Relaxed surfaces of ScHf3C4 (Pm-3m)

Miller indices refer to the conventional cell with roughly a = 4.6 Å. A slab's termination, or an adsorbate's site, needn't be the most stable one. Unless it was free, the lattice is the bulk crystal's, which may come from another functional.

A (100) slab (12 C, 9 Hf and 3 Sc atoms), relaxed in r2SCAN with the first 8 atoms held:
24
Lattice="4.6409 0 0 0 4.6409 0 0 0 26.6022" pbc="T T F"
Sc 0 0 12.141
C 2.32 0 12.141
C 0 2.32 12.141
Hf 2.32 2.32 12.141
C 0 0 14.461
Hf 2.32 0 14.461
Hf 0 2.32 14.461
C 2.32 2.32 14.461
Sc 0 0 7.501
C 2.32 0 7.529
C 0 2.32 7.529
Hf 2.32 2.32 7.559
C 0 0 9.825
Hf 2.32 0 9.824
Hf 0 2.32 9.824
C 2.32 2.32 9.795
Sc 0 0 16.77
C 2.32 0 16.804
C 0 2.32 16.804
Hf 2.32 2.32 16.762
Hf 2.32 0 19.025
Hf 0 2.32 19.025
C 2.32 2.32 19.064
C 0 0 19.185
